Orthorhombic MoPdRh7 from first principles

This crystal was derived from MoPd8 (I4/mmm; itself a constructed crystal) by replacing 87.5% of the Pd by Rh in an ordered pattern.

Our DFT code relaxed the cell in r2SCAN, with our DFT code's soft PAW datasets, plane waves to 500 eV, Gaussian smearing of 0.1 eV. That geometry also served for the hybrid HSE06 (our DFT code) and optB88-vdW (VASP). A copy was also relaxed with the machine-learned potential MACE-MPA-0.

Computing times, on virtual CPUs of a shared AMD EPYC server
Method | k-points | One run
r2SCAN (our DFT code) | 9×9×9 | 3.7 min on 1 CPU
r2SCAN (GPAW) | 9×9×9 | not given
optB88-vdW (VASP) | 9×9×9 | not given
r2SCAN-L (VASP) | 9×9×9 | not given
HSE06 (our DFT code) | 9×9×9 | 90 s on 16 CPUs
MACE-MPA-0 | n/a | under 1 s on 1 CPU
One run is the wall time to compute the 9-atom cell from scratch, at fixed geometry with those k-points, plus any analysis of its bands, orbitals and charges, which differs between methods.

HSE06 tends to make a metal's bands too wide and its moments too large, so a GGA is often nearer to measurement. The density of states is a broadened average over interpolated bands, and can be 20% or more from the value at the Fermi level itself.

Property | Method and value
Formation energy (eV/atom) | r2SCAN gives −0.117, MACE-MPA-0 gives −0.092
Volume per atom (Å³) | r2SCAN gives 14.00, MACE-MPA-0 gives 14.49
Bulk modulus (GPa) | MACE-MPA-0 gives 252
Density of states within 0.4 eV of E_F (states/eV per atom) | r2SCAN gives 0.95, HSE06 gives 0.61, optB88-vdW gives 1.03

It has no band gap in r2SCAN, and the states at the Fermi level are mainly Rh d. It has none in HSE06 either.

At 0 K, MACE-MPA-0 finds no imaginary vibration in a supercell of 72 atoms. Its r2SCAN energy of mixing from MoPd8 and MoRh8 in the I4/mmm structure is +15 meV/atom.

data_MoPdRh7
_symmetry_space_group_name_H-M 'Imm2'
_symmetry_Int_Tables_number 44
_cell_length_a 3.82
_cell_length_b 8.12
_cell_length_c 8.123
_cell_angle_alpha 90
_cell_angle_beta 90
_cell_angle_gamma 90
loop_
_atom_site_label
_atom_site_fract_x
_atom_site_fract_y
_atom_site_fract_z
Mo1 0 0 0.9952
Rh1 0 0.3392 0.3367
Rh2 0 0.3357 0.6609
Rh3 0 0.328 0.0029
Pd1 0 0 0.3326
Rh4 0 0 0.671